Relaxed structures from a DFT study of B at the Σ7 (321)[-111] symmetric tilt grain boundary in fcc Ir

They can include metastable forms and reference structures, such as a clean host or a free molecule. Learned potentials proposed many of the starting structures, and made any amorphous part.

A periodic cell (Ir144), relaxed in r2SCAN with the first 24 atoms held:
144
Lattice="8.8796 -4.1531 0 2.2199 8.3061 0 0 0 25.2326" pbc="T T T"
Ir 6.044 -2.515 0.535
Ir 3.824 1.638 0.535
Ir 1.605 5.791 0.535
Ir 3.997 -0.877 0.887
Ir 1.778 3.276 0.887
Ir 8.437 3.276 0.887
Ir 1.645 0.376 1.403
Ir 8.305 0.376 1.403
Ir 6.084 4.529 1.403
Ir 8.294 -2.226 1.959
Ir 6.074 1.927 1.959
Ir 3.854 6.08 1.959
Ir 4.964 -2.226 23.273
Ir 2.744 1.927 23.273
Ir 9.404 1.927 23.273
Ir 4.974 0.376 23.83
Ir 2.755 4.529 23.83
Ir 9.414 4.529 23.83
Ir 7.328 -0.877 24.346
Ir 5.107 3.276 24.346
Ir 2.888 7.429 24.346
Ir 0.495 1.638 24.697
Ir 7.154 1.638 24.697
Ir 4.934 5.791 24.697
Ir 6.108 -0.741 2.472
Ir 3.888 3.412 2.473
Ir 10.547 3.413 2.473
Ir 3.878 0.732 2.977
Ir 1.657 4.886 2.976
Ir 8.317 4.886 2.976
Ir 1.655 2.218 3.472
Ir 8.315 2.218 3.472
Ir 6.095 6.371 3.473
Ir 1.668 -0.442 3.999
Ir 8.327 -0.442 3.999
Ir 6.107 3.711 3.999
Ir 8.322 -3.115 4.506
Ir 6.102 1.038 4.506
Ir 3.882 5.191 4.506
Ir 6.111 -1.637 5.044
Ir 3.891 2.516 5.044
Ir 10.55 2.516 5.044
Ir 3.889 -0.159 5.55
Ir 1.669 3.994 5.55
Ir 8.328 3.994 5.55
Ir 1.655 1.329 6.035
Ir 8.315 1.329 6.035
Ir 6.095 5.482 6.035
Ir 8.335 -1.328 6.582
Ir 6.115 2.825 6.582
Ir 3.895 6.978 6.582
Ir 6.102 0.16 7.067
Ir 3.882 4.314 7.067
Ir 10.541 4.314 7.067
Ir 6.099 -2.515 7.573
Ir 3.879 1.638 7.573
Ir 1.66 5.791 7.573
Ir 3.888 -1.037 8.112
Ir 1.669 3.116 8.112
Ir 8.328 3.116 8.112
Ir 1.663 0.443 8.619
Ir 8.322 0.443 8.619
Ir 6.102 4.596 8.619
Ir 8.335 -2.217 9.145
Ir 6.115 1.936 9.145
Ir 3.895 6.089 9.145
Ir 6.113 -0.732 9.641
Ir 3.893 3.421 9.641
Ir 10.553 3.422 9.641
Ir 3.883 0.741 10.144
Ir 1.663 4.894 10.144
Ir 8.322 4.894 10.144
Ir 1.695 2.227 10.66
Ir 8.355 2.227 10.66
Ir 6.135 6.38 10.66
Ir 1.688 -0.375 11.215
Ir 8.348 -0.375 11.215
Ir 6.128 3.778 11.215
Ir 8.212 -3.278 11.732
Ir 5.992 0.875 11.732
Ir 3.772 5.029 11.732
Ir 6.168 -1.639 12.081
Ir 3.948 2.514 12.081
Ir 10.608 2.514 12.081
Ir 9.5 -1.64 13.151
Ir 7.281 2.514 13.151
Ir 5.061 6.666 13.151
Ir 2.668 0.877 13.506
Ir 9.327 0.877 13.506
Ir 7.108 5.03 13.506
Ir 5.019 -0.38 14.021
Ir 2.799 3.773 14.022
Ir 9.459 3.773 14.021
Ir 7.248 -1.929 14.572
Ir 5.028 2.224 14.572
Ir 2.809 6.377 14.572
Ir 0.555 0.74 15.089
Ir 7.215 0.74 15.089
Ir 4.995 4.893 15.089
Ir 2.786 -0.736 15.593
Ir 9.446 -0.736 15.593
Ir 7.226 3.418 15.593
Ir 5.006 -2.22 16.09
Ir 2.787 1.933 16.09
Ir 9.446 1.933 16.09
Ir 4.995 0.443 16.615
Ir 2.775 4.596 16.615
Ir 9.435 4.596 16.615
Ir 7.219 -1.04 17.121
Ir 5 3.113 17.121
Ir 2.78 7.266 17.121
Ir 0.552 1.636 17.66
Ir 7.211 1.636 17.66
Ir 4.991 5.789 17.66
Ir 2.773 0.158 18.166
Ir 9.433 0.158 18.166
Ir 7.213 4.311 18.166
Ir 5.005 -1.329 18.651
Ir 2.785 2.824 18.651
Ir 9.445 2.824 18.651
Ir 7.208 -2.826 19.198
Ir 4.988 1.327 19.198
Ir 2.768 5.48 19.198
Ir 0.56 -0.161 19.682
Ir 7.22 -0.161 19.682
Ir 5 3.993 19.682
Ir 9.442 -1.639 20.189
Ir 7.222 2.514 20.189
Ir 5.002 6.667 20.189
Ir 2.774 1.037 20.727
Ir 9.434 1.037 20.727
Ir 7.214 5.19 20.727
Ir 4.999 -0.445 21.234
Ir 2.779 3.708 21.234
Ir 9.438 3.708 21.234
Ir 7.207 -1.936 21.76
Ir 4.987 2.217 21.76
Ir 2.767 6.37 21.76
Ir 0.547 0.733 22.257
Ir 7.207 0.733 22.257
Ir 4.987 4.886 22.256
Ir 2.779 -0.742 22.76
Ir 9.439 -0.742 22.76
Ir 7.218 3.411 22.76

A slab (Ir143), relaxed in r2SCAN with the first 24 atoms held:
143
Lattice="8.8796 -4.1531 0 2.2199 8.3061 0 0 0 37.08" pbc="T T F"
Ir 4.966 -2.221 16.586
Ir 2.746 1.932 16.586
Ir 9.406 1.932 16.586
Ir 4.966 0.386 17.135
Ir 2.746 4.54 17.135
Ir 9.406 4.54 17.135
Ir 7.329 -0.869 17.655
Ir 5.109 3.284 17.655
Ir 2.889 7.437 17.655
Ir 0.492 1.646 18.005
Ir 7.152 1.646 18.005
Ir 4.932 5.799 18.005
Ir 6.042 -2.507 19.076
Ir 3.822 1.646 19.076
Ir 1.602 5.799 19.076
Ir 3.999 -0.869 19.426
Ir 1.779 3.284 19.426
Ir 8.438 3.284 19.426
Ir 1.637 0.386 19.946
Ir 8.296 0.386 19.946
Ir 6.076 4.54 19.946
Ir 8.296 -2.221 20.495
Ir 6.076 1.932 20.495
Ir 3.856 6.085 20.495
Ir 9.523 -1.605 6.497
Ir 7.303 2.548 6.497
Ir 5.083 6.701 6.497
Ir 2.787 1.036 6.934
Ir 9.446 1.036 6.934
Ir 7.226 5.189 6.934
Ir 4.987 -0.463 7.405
Ir 2.767 3.691 7.405
Ir 9.427 3.69 7.405
Ir 7.227 -1.943 7.844
Ir 5.007 2.21 7.845
Ir 2.787 6.363 7.845
Ir 0.524 0.702 8.302
Ir 7.184 0.702 8.302
Ir 4.964 4.855 8.302
Ir 2.755 -0.736 8.906
Ir 9.415 -0.736 8.906
Ir 7.195 3.417 8.906
Ir 5.001 -2.207 9.434
Ir 2.781 1.947 9.434
Ir 9.441 1.947 9.434
Ir 5.007 0.461 9.933
Ir 2.787 4.615 9.933
Ir 9.447 4.615 9.933
Ir 7.224 -1.016 10.425
Ir 5.004 3.137 10.425
Ir 2.784 7.29 10.425
Ir 0.544 1.647 10.956
Ir 7.204 1.647 10.957
Ir 4.984 5.8 10.956
Ir 2.765 0.162 11.446
Ir 9.424 0.162 11.446
Ir 7.204 4.316 11.446
Ir 4.994 -1.328 11.952
Ir 2.774 2.825 11.952
Ir 9.434 2.825 11.952
Ir 7.203 -2.828 12.494
Ir 4.983 1.325 12.494
Ir 2.763 5.478 12.494
Ir 0.558 -0.158 12.984
Ir 7.218 -0.158 12.984
Ir 4.998 3.995 12.984
Ir 9.438 -1.636 13.5
Ir 7.218 2.517 13.5
Ir 4.999 6.67 13.5
Ir 2.776 1.043 14.032
Ir 9.436 1.043 14.032
Ir 7.216 5.196 14.031
Ir 4.997 -0.442 14.543
Ir 2.777 3.711 14.543
Ir 9.437 3.711 14.543
Ir 7.204 -1.934 15.062
Ir 4.984 2.219 15.061
Ir 2.764 6.373 15.062
Ir 0.546 0.732 15.56
Ir 7.206 0.732 15.559
Ir 4.986 4.885 15.56
Ir 2.776 -0.742 16.059
Ir 9.436 -0.742 16.059
Ir 7.216 3.411 16.06
Ir 6.107 -0.742 21.022
Ir 3.886 3.411 21.023
Ir 10.546 3.412 21.019
Ir 3.874 0.734 21.523
Ir 1.658 4.888 21.522
Ir 8.318 4.887 21.519
Ir 1.653 2.221 22.023
Ir 8.313 2.221 22.015
Ir 6.092 6.374 22.018
Ir 1.669 -0.436 22.539
Ir 8.328 -0.44 22.531
Ir 6.108 3.714 22.535
Ir 6.104 1.044 23.044
Ir 8.324 -3.116 23.061
Ir 3.884 5.199 23.05
Ir 6.107 -1.635 23.577
Ir 3.89 2.519 23.581
Ir 10.545 2.517 23.583
Ir 3.886 -0.158 24.099
Ir 1.668 3.998 24.095
Ir 8.322 3.99 24.094
Ir 1.654 1.335 24.606
Ir 8.317 1.326 24.582
Ir 6.092 5.479 24.587
Ir 8.324 -1.326 25.132
Ir 6.099 2.828 25.121
Ir 3.883 6.984 25.129
Ir 6.096 0.159 25.623
Ir 3.877 4.323 25.636
Ir 10.533 4.316 25.628
Ir 6.097 -2.512 26.117
Ir 3.886 1.652 26.13
Ir 1.659 5.81 26.132
Ir 3.891 -1.021 26.655
Ir 1.673 3.133 26.657
Ir 8.334 3.137 26.652
Ir 8.339 0.469 27.124
Ir 6.124 4.618 27.15
Ir 1.666 0.46 27.155
Ir 8.332 -2.216 27.64
Ir 6.09 1.933 27.635
Ir 3.866 6.115 27.662
Ir 6.09 -0.743 28.161
Ir 3.857 3.416 28.163
Ir 10.519 3.389 28.273
Ir 3.85 0.701 28.764
Ir 8.323 4.847 28.767
Ir 1.658 4.909 28.751
Ir 8.305 2.185 29.157
Ir 1.69 2.215 29.259
Ir 6.126 6.376 29.254
Ir 8.347 -0.424 29.649
Ir 1.643 -0.49 29.666
Ir 6.114 3.683 29.669
Ir 8.367 -3.032 30.103
Ir 6.106 1.035 30.137
Ir 3.975 5.166 30.101
Ir 6.216 -1.578 30.574
Ir 3.979 2.561 30.575

A slab (BIr144), relaxed in r2SCAN with the first 24 atoms held:
145
Lattice="8.8796 -4.1531 0 2.2199 8.3061 0 0 0 37.08" pbc="T T F"
Ir 4.966 -2.221 16.586
Ir 2.746 1.932 16.586
Ir 9.406 1.932 16.586
Ir 4.966 0.387 17.135
Ir 2.747 4.539 17.135
Ir 9.406 4.539 17.135
Ir 7.329 -0.869 17.655
Ir 5.109 3.284 17.655
Ir 2.889 7.437 17.655
Ir 0.492 1.646 18.005
Ir 7.152 1.646 18.005
Ir 4.932 5.799 18.005
Ir 6.042 -2.507 19.076
Ir 3.822 1.646 19.076
Ir 1.602 5.799 19.076
Ir 3.999 -0.869 19.426
Ir 1.779 3.284 19.426
Ir 8.438 3.284 19.426
Ir 1.636 0.387 19.946
Ir 8.297 0.386 19.946
Ir 6.076 4.539 19.946
Ir 8.296 -2.221 20.495
Ir 6.076 1.932 20.495
Ir 3.856 6.085 20.495
Ir 5.08 6.738 6.434
Ir 9.502 -1.612 6.495
Ir 7.291 2.55 6.494
B 3.859 5.157 6.485
Ir 2.796 1.043 6.926
Ir 9.401 1.021 6.918
Ir 7.274 5.193 6.932
Ir 2.77 3.676 7.276
Ir 5.026 -0.478 7.415
Ir 9.419 3.701 7.4
Ir 7.226 -1.928 7.828
Ir 2.73 6.411 7.84
Ir 5.011 2.189 7.853
Ir 0.539 0.715 8.315
Ir 7.21 0.713 8.316
Ir 5.011 4.856 8.364
Ir 2.772 -0.721 8.884
Ir 9.418 -0.732 8.919
Ir 7.203 3.415 8.904
Ir 4.989 -2.207 9.431
Ir 9.444 1.944 9.429
Ir 2.787 1.953 9.43
Ir 5.009 0.459 9.933
Ir 2.781 4.605 9.936
Ir 9.454 4.617 9.933
Ir 7.219 -1.024 10.434
Ir 5.002 3.132 10.419
Ir 2.793 7.283 10.416
Ir 0.546 1.648 10.955
Ir 7.202 1.647 10.963
Ir 4.979 5.805 10.955
Ir 9.426 0.164 11.446
Ir 7.206 4.314 11.448
Ir 2.764 0.157 11.453
Ir 2.777 2.822 11.95
Ir 5.001 -1.328 11.95
Ir 9.435 2.827 11.952
Ir 7.205 -2.829 12.495
Ir 4.983 1.325 12.497
Ir 2.766 5.479 12.493
Ir 0.559 -0.157 12.984
Ir 7.219 -0.158 12.988
Ir 5.001 3.993 12.985
Ir 9.44 -1.636 13.498
Ir 7.221 2.516 13.502
Ir 5 6.673 13.495
Ir 2.777 1.044 14.031
Ir 9.436 1.043 14.031
Ir 7.216 5.196 14.031
Ir 4.996 -0.444 14.546
Ir 2.778 3.711 14.541
Ir 9.437 3.71 14.542
Ir 7.206 -1.934 15.062
Ir 4.986 2.22 15.06
Ir 2.764 6.371 15.057
Ir 0.547 0.732 15.56
Ir 7.207 0.732 15.561
Ir 4.987 4.887 15.558
Ir 2.776 -0.742 16.061
Ir 9.437 -0.742 16.06
Ir 7.216 3.413 16.061
Ir 6.107 -0.742 21.022
Ir 3.887 3.411 21.022
Ir 10.546 3.411 21.022
Ir 3.877 0.732 21.521
Ir 1.657 4.885 21.521
Ir 8.317 4.885 21.522
Ir 1.655 2.219 22.019
Ir 8.315 2.219 22.019
Ir 6.095 6.372 22.019
Ir 1.668 -0.442 22.538
Ir 8.328 -0.442 22.538
Ir 6.108 3.711 22.538
Ir 8.327 -3.11 23.049
Ir 6.107 1.043 23.049
Ir 3.887 5.196 23.049
Ir 6.11 -1.636 23.581
Ir 3.89 2.517 23.581
Ir 10.55 2.517 23.581
Ir 3.89 -0.159 24.097
Ir 1.67 3.994 24.097
Ir 8.329 3.995 24.097
Ir 1.655 1.324 24.587
Ir 8.314 1.325 24.587
Ir 6.095 5.478 24.587
Ir 8.326 -1.328 25.129
Ir 6.106 2.825 25.129
Ir 3.886 6.978 25.129
Ir 6.096 0.162 25.635
Ir 3.876 4.315 25.635
Ir 10.536 4.315 25.635
Ir 6.096 -2.506 26.125
Ir 3.876 1.647 26.125
Ir 1.656 5.8 26.125
Ir 3.896 -1.017 26.656
Ir 1.676 3.137 26.656
Ir 8.336 3.136 26.656
Ir 1.679 0.461 27.148
Ir 8.339 0.461 27.148
Ir 6.119 4.614 27.148
Ir 8.333 -2.207 27.647
Ir 6.113 1.946 27.647
Ir 3.893 6.099 27.647
Ir 6.087 -0.736 28.175
Ir 3.867 3.417 28.175
Ir 10.527 3.417 28.175
Ir 3.857 0.702 28.779
Ir 1.637 4.855 28.779
Ir 8.297 4.855 28.779
Ir 1.679 2.21 29.237
Ir 8.339 2.21 29.237
Ir 6.119 6.363 29.237
Ir 1.659 -0.463 29.676
Ir 8.319 -0.463 29.676
Ir 6.099 3.69 29.676
Ir 8.339 -3.117 30.148
Ir 6.119 1.036 30.148
Ir 3.899 5.189 30.147
Ir 6.196 -1.605 30.584
Ir 3.976 2.548 30.585
Ir 10.636 2.548 30.585

A slab (BIr144), relaxed in r2SCAN with the first 24 atoms held:
145
Lattice="8.8796 -4.1531 0 2.2199 8.3061 0 0 0 37.08" pbc="T T F"
Ir 4.966 -2.221 16.586
Ir 2.746 1.932 16.586
Ir 9.406 1.932 16.586
Ir 4.966 0.387 17.135
Ir 2.747 4.539 17.135
Ir 9.406 4.539 17.135
Ir 7.329 -0.869 17.655
Ir 5.109 3.284 17.655
Ir 2.889 7.437 17.655
Ir 0.492 1.646 18.005
Ir 7.152 1.646 18.005
Ir 4.932 5.799 18.005
Ir 6.042 -2.507 19.076
Ir 3.822 1.646 19.076
Ir 1.602 5.799 19.076
Ir 3.999 -0.869 19.426
Ir 1.779 3.284 19.426
Ir 8.438 3.284 19.426
Ir 1.636 0.387 19.946
Ir 8.297 0.386 19.946
Ir 6.076 4.539 19.946
Ir 8.296 -2.221 20.495
Ir 6.076 1.932 20.495
Ir 3.856 6.085 20.495
Ir 9.537 -1.628 6.453
Ir 7.248 2.623 6.465
Ir 5.066 6.685 6.49
B 7.917 -0.334 6.663
Ir 2.815 1.018 6.938
Ir 9.445 1.081 6.888
Ir 7.188 5.162 6.912
Ir 4.958 -0.474 7.379
Ir 2.764 3.685 7.388
Ir 9.432 3.68 7.41
Ir 7.19 -1.954 7.784
Ir 4.987 2.236 7.832
Ir 2.801 6.37 7.852
Ir 0.532 0.7 8.303
Ir 7.153 0.736 8.318
Ir 4.958 4.861 8.318
Ir 2.77 -0.736 8.909
Ir 9.433 -0.746 8.928
Ir 7.199 3.407 8.907
Ir 5.015 -2.208 9.423
Ir 2.782 1.95 9.426
Ir 9.451 1.949 9.429
Ir 5.01 0.465 9.924
Ir 2.784 4.614 9.924
Ir 9.452 4.609 9.94
Ir 7.224 -1.025 10.431
Ir 5.007 3.135 10.426
Ir 2.789 7.284 10.425
Ir 0.543 1.644 10.95
Ir 7.209 1.651 10.97
Ir 4.986 5.796 10.954
Ir 2.765 0.163 11.446
Ir 9.422 0.16 11.44
Ir 7.206 4.315 11.444
Ir 4.994 -1.327 11.948
Ir 2.775 2.823 11.951
Ir 9.437 2.818 11.959
Ir 7.204 -2.826 12.489
Ir 4.983 1.326 12.494
Ir 2.766 5.476 12.496
Ir 0.557 -0.16 12.985
Ir 7.218 -0.157 12.984
Ir 4.999 3.995 12.985
Ir 9.44 -1.637 13.499
Ir 7.219 2.521 13.507
Ir 5 6.67 13.498
Ir 2.777 1.041 14.029
Ir 9.436 1.043 14.026
Ir 7.217 5.197 14.029
Ir 4.998 -0.443 14.54
Ir 2.777 3.709 14.542
Ir 9.439 3.713 14.542
Ir 7.204 -1.934 15.061
Ir 4.985 2.219 15.06
Ir 2.765 6.37 15.064
Ir 0.547 0.732 15.559
Ir 7.208 0.731 15.558
Ir 4.987 4.886 15.559
Ir 2.777 -0.741 16.059
Ir 9.437 -0.742 16.059
Ir 7.217 3.411 16.059
Ir 6.107 -0.742 21.022
Ir 3.886 3.411 21.022
Ir 10.546 3.411 21.021
Ir 3.877 0.732 21.521
Ir 1.657 4.885 21.522
Ir 8.317 4.885 21.522
Ir 1.655 2.219 22.02
Ir 8.315 2.219 22.019
Ir 6.095 6.372 22.019
Ir 1.668 -0.442 22.538
Ir 8.328 -0.442 22.538
Ir 6.108 3.711 22.539
Ir 8.326 -3.11 23.05
Ir 6.106 1.043 23.049
Ir 3.887 5.196 23.049
Ir 6.109 -1.636 23.582
Ir 3.889 2.517 23.582
Ir 10.549 2.517 23.582
Ir 3.889 -0.159 24.097
Ir 1.669 3.995 24.097
Ir 8.329 3.995 24.097
Ir 1.654 1.324 24.588
Ir 8.314 1.325 24.588
Ir 6.094 5.478 24.588
Ir 8.325 -1.328 25.129
Ir 6.105 2.825 25.129
Ir 3.885 6.978 25.129
Ir 6.096 0.162 25.635
Ir 3.876 4.315 25.635
Ir 10.536 4.315 25.635
Ir 6.095 -2.506 26.125
Ir 3.875 1.647 26.125
Ir 1.655 5.8 26.125
Ir 3.896 -1.017 26.657
Ir 1.676 3.137 26.656
Ir 8.335 3.137 26.656
Ir 1.679 0.461 27.149
Ir 8.338 0.461 27.148
Ir 6.118 4.614 27.148
Ir 8.332 -2.207 27.648
Ir 6.112 1.946 27.648
Ir 3.892 6.099 27.648
Ir 6.086 -0.736 28.176
Ir 3.866 3.417 28.176
Ir 10.526 3.417 28.176
Ir 3.856 0.702 28.78
Ir 1.636 4.855 28.78
Ir 8.296 4.855 28.78
Ir 1.679 2.21 29.237
Ir 8.338 2.21 29.237
Ir 6.118 6.363 29.237
Ir 1.659 -0.463 29.677
Ir 8.318 -0.463 29.677
Ir 6.098 3.69 29.677
Ir 8.338 -3.117 30.148
Ir 6.118 1.036 30.148
Ir 3.898 5.189 30.148
Ir 6.195 -1.605 30.585
Ir 3.975 2.548 30.585
Ir 10.635 2.548 30.585

A slab (BIr144), relaxed in r2SCAN with the first 24 atoms held:
145
Lattice="8.8796 -4.1531 0 2.2199 8.3061 0 0 0 37.08" pbc="T T F"
Ir 4.966 -2.221 16.586
Ir 2.746 1.932 16.586
Ir 9.406 1.932 16.586
Ir 4.966 0.387 17.135
Ir 2.747 4.539 17.135
Ir 9.406 4.539 17.135
Ir 7.329 -0.869 17.655
Ir 5.109 3.284 17.655
Ir 2.889 7.437 17.655
Ir 0.492 1.646 18.005
Ir 7.152 1.646 18.005
Ir 4.932 5.799 18.005
Ir 6.042 -2.507 19.076
Ir 3.822 1.646 19.076
Ir 1.602 5.799 19.076
Ir 3.999 -0.869 19.426
Ir 1.779 3.284 19.426
Ir 8.438 3.284 19.426
Ir 1.636 0.387 19.946
Ir 8.297 0.386 19.946
Ir 6.076 4.539 19.946
Ir 8.296 -2.221 20.495
Ir 6.076 1.932 20.495
Ir 3.856 6.085 20.495
Ir 9.525 -1.605 6.496
Ir 7.305 2.548 6.496
Ir 5.085 6.701 6.496
Ir 2.789 1.036 6.933
Ir 9.448 1.036 6.933
Ir 7.228 5.189 6.933
Ir 4.989 -0.463 7.404
Ir 2.769 3.69 7.404
Ir 9.429 3.69 7.404
Ir 7.229 -1.944 7.844
Ir 5.009 2.209 7.844
Ir 2.789 6.363 7.844
Ir 0.527 0.702 8.301
Ir 7.186 0.702 8.301
Ir 4.966 4.855 8.301
Ir 2.757 -0.736 8.905
Ir 9.417 -0.736 8.905
Ir 7.197 3.417 8.905
Ir 5.003 -2.207 9.433
Ir 2.783 1.946 9.433
Ir 9.443 1.946 9.433
Ir 5.009 0.461 9.932
Ir 2.789 4.614 9.932
Ir 9.449 4.614 9.932
Ir 7.226 -1.017 10.425
Ir 5.006 3.136 10.425
Ir 2.786 7.29 10.425
Ir 0.546 1.647 10.956
Ir 7.206 1.647 10.956
Ir 4.986 5.8 10.956
Ir 2.766 0.162 11.446
Ir 9.426 0.162 11.446
Ir 7.206 4.315 11.446
Ir 4.996 -1.328 11.952
Ir 2.776 2.825 11.952
Ir 9.436 2.825 11.952
Ir 7.204 -2.829 12.493
Ir 4.985 1.324 12.493
Ir 2.765 5.478 12.493
Ir 0.56 -0.159 12.984
Ir 7.219 -0.159 12.984
Ir 5 3.994 12.984
Ir 9.44 -1.636 13.499
Ir 7.22 2.517 13.499
Ir 5 6.67 13.499
Ir 2.777 1.043 14.031
Ir 9.437 1.043 14.032
Ir 7.217 5.196 14.031
Ir 4.998 -0.442 14.543
Ir 2.778 3.711 14.543
Ir 9.438 3.711 14.543
Ir 7.205 -1.934 15.062
Ir 4.985 2.219 15.061
Ir 2.765 6.372 15.062
Ir 0.547 0.732 15.56
Ir 7.207 0.732 15.56
Ir 4.987 4.885 15.559
Ir 2.777 -0.742 16.059
Ir 9.437 -0.742 16.059
Ir 7.216 3.411 16.059
Ir 6.107 -0.741 21.022
Ir 3.887 3.411 21.022
Ir 10.546 3.411 21.021
Ir 3.877 0.732 21.522
Ir 1.659 4.884 21.523
Ir 8.317 4.886 21.522
Ir 1.654 2.22 22.02
Ir 8.315 2.219 22.021
Ir 6.095 6.37 22.017
Ir 1.669 -0.44 22.539
Ir 8.328 -0.443 22.541
Ir 6.107 3.71 22.539
Ir 8.327 -3.109 23.052
Ir 6.107 1.041 23.052
Ir 3.886 5.196 23.055
Ir 6.11 -1.636 23.583
Ir 3.89 2.516 23.582
Ir 10.549 2.521 23.574
Ir 3.886 -0.159 24.096
Ir 1.668 3.996 24.097
Ir 8.329 3.995 24.096
Ir 1.654 1.327 24.591
Ir 8.313 1.326 24.587
Ir 6.096 5.476 24.585
Ir 8.324 -1.327 25.133
Ir 6.105 2.823 25.13
Ir 3.888 6.971 25.121
Ir 6.095 0.163 25.635
Ir 3.872 4.314 25.641
Ir 10.536 4.316 25.637
Ir 6.096 -2.51 26.126
Ir 3.873 1.644 26.131
Ir 1.659 5.804 26.111
Ir 3.899 -1.022 26.656
Ir 1.674 3.129 26.65
Ir 8.337 3.135 26.654
Ir 1.683 0.456 27.141
Ir 8.34 0.465 27.157
Ir 6.114 4.614 27.157
Ir 8.345 -2.207 27.658
Ir 6.112 1.95 27.655
Ir 3.901 6.103 27.652
Ir 6.1 -0.735 28.172
Ir 3.884 3.408 28.153
Ir 10.528 3.407 28.174
Ir 3.862 0.7 28.778
Ir 1.603 4.889 28.763
Ir 8.288 4.861 28.762
Ir 8.317 2.236 29.249
Ir 6.13 6.371 29.229
Ir 1.64 2.2 29.297
Ir 1.662 -0.473 29.671
Ir 8.288 -0.473 29.702
Ir 6.094 3.685 29.693
Ir 6.145 1.018 30.144
Ir 8.298 -3.144 30.169
Ir 3.896 5.234 30.193
B 2.368 3.819 30.417
Ir 6.176 -1.621 30.591
Ir 3.988 2.525 30.628
Ir 10.578 2.624 30.616

A slab (Ir144), relaxed in r2SCAN with the first 24 atoms held:
144
Lattice="8.8796 -4.1531 0 2.2199 8.3061 0 0 0 37.08" pbc="T T F"
Ir 4.966 -2.221 16.586
Ir 2.746 1.932 16.586
Ir 9.406 1.932 16.586
Ir 4.966 0.387 17.135
Ir 2.747 4.539 17.135
Ir 9.406 4.539 17.135
Ir 7.329 -0.869 17.655
Ir 5.109 3.284 17.655
Ir 2.889 7.437 17.655
Ir 0.492 1.646 18.005
Ir 7.152 1.646 18.005
Ir 4.932 5.799 18.005
Ir 6.042 -2.507 19.076
Ir 3.822 1.646 19.076
Ir 1.602 5.799 19.076
Ir 3.999 -0.869 19.426
Ir 1.779 3.284 19.426
Ir 8.438 3.284 19.426
Ir 1.636 0.387 19.946
Ir 8.297 0.386 19.946
Ir 6.076 4.539 19.946
Ir 8.296 -2.221 20.495
Ir 6.076 1.932 20.495
Ir 3.856 6.085 20.495
Ir 9.525 -1.605 6.496
Ir 7.305 2.548 6.496
Ir 5.085 6.702 6.496
Ir 2.789 1.036 6.933
Ir 9.449 1.036 6.933
Ir 7.229 5.189 6.933
Ir 4.99 -0.464 7.404
Ir 2.77 3.69 7.405
Ir 9.429 3.69 7.404
Ir 7.229 -1.943 7.843
Ir 5.009 2.21 7.843
Ir 2.789 6.363 7.843
Ir 0.527 0.702 8.302
Ir 7.187 0.702 8.302
Ir 4.967 4.855 8.302
Ir 2.757 -0.736 8.905
Ir 9.417 -0.736 8.905
Ir 7.197 3.417 8.905
Ir 5.003 -2.207 9.434
Ir 2.783 1.946 9.433
Ir 9.443 1.946 9.433
Ir 5.009 0.461 9.933
Ir 2.789 4.614 9.933
Ir 9.449 4.614 9.933
Ir 7.226 -1.017 10.425
Ir 5.006 3.136 10.425
Ir 2.786 7.29 10.425
Ir 0.546 1.647 10.956
Ir 7.206 1.647 10.956
Ir 4.986 5.8 10.956
Ir 2.766 0.162 11.446
Ir 9.426 0.162 11.446
Ir 7.206 4.315 11.446
Ir 4.996 -1.328 11.952
Ir 2.776 2.825 11.952
Ir 9.436 2.825 11.952
Ir 7.205 -2.828 12.494
Ir 4.985 1.325 12.494
Ir 2.765 5.478 12.494
Ir 0.56 -0.159 12.984
Ir 7.22 -0.159 12.984
Ir 5 3.995 12.984
Ir 9.44 -1.636 13.5
Ir 7.22 2.517 13.5
Ir 5 6.67 13.5
Ir 2.777 1.043 14.031
Ir 9.437 1.043 14.031
Ir 7.217 5.196 14.031
Ir 4.998 -0.442 14.543
Ir 2.778 3.711 14.543
Ir 9.438 3.711 14.543
Ir 7.205 -1.934 15.062
Ir 4.985 2.219 15.062
Ir 2.765 6.372 15.062
Ir 0.547 0.732 15.559
Ir 7.207 0.732 15.559
Ir 4.987 4.885 15.559
Ir 2.777 -0.742 16.059
Ir 9.437 -0.742 16.06
Ir 7.217 3.411 16.059
Ir 6.107 -0.742 21.021
Ir 3.887 3.411 21.021
Ir 10.546 3.411 21.021
Ir 3.877 0.732 21.521
Ir 1.657 4.885 21.521
Ir 8.317 4.885 21.521
Ir 1.655 2.219 22.019
Ir 8.315 2.219 22.019
Ir 6.095 6.372 22.019
Ir 1.668 -0.442 22.538
Ir 8.328 -0.442 22.538
Ir 6.108 3.711 22.538
Ir 8.327 -3.11 23.049
Ir 6.107 1.043 23.049
Ir 3.887 5.196 23.049
Ir 6.11 -1.636 23.581
Ir 3.89 2.517 23.581
Ir 10.55 2.517 23.581
Ir 3.89 -0.159 24.097
Ir 1.67 3.995 24.097
Ir 8.329 3.995 24.097
Ir 1.655 1.325 24.587
Ir 8.315 1.325 24.587
Ir 6.095 5.478 24.587
Ir 8.326 -1.328 25.129
Ir 6.106 2.825 25.129
Ir 3.886 6.978 25.129
Ir 6.096 0.162 25.635
Ir 3.876 4.315 25.635
Ir 10.536 4.315 25.635
Ir 6.096 -2.506 26.125
Ir 3.876 1.647 26.125
Ir 1.656 5.8 26.125
Ir 3.896 -1.017 26.656
Ir 1.676 3.137 26.656
Ir 8.336 3.137 26.656
Ir 1.679 0.461 27.148
Ir 8.339 0.461 27.148
Ir 6.119 4.614 27.148
Ir 8.333 -2.207 27.647
Ir 6.113 1.946 27.647
Ir 3.893 6.099 27.647
Ir 6.087 -0.736 28.175
Ir 3.867 3.417 28.175
Ir 10.527 3.417 28.175
Ir 3.857 0.702 28.779
Ir 1.637 4.855 28.779
Ir 8.297 4.855 28.779
Ir 1.679 2.21 29.237
Ir 8.339 2.21 29.237
Ir 6.119 6.363 29.237
Ir 1.66 -0.463 29.676
Ir 8.319 -0.463 29.676
Ir 6.099 3.69 29.676
Ir 8.339 -3.117 30.148
Ir 6.119 1.036 30.148
Ir 3.899 5.189 30.148
Ir 6.196 -1.605 30.585
Ir 3.976 2.548 30.585
Ir 10.636 2.548 30.585
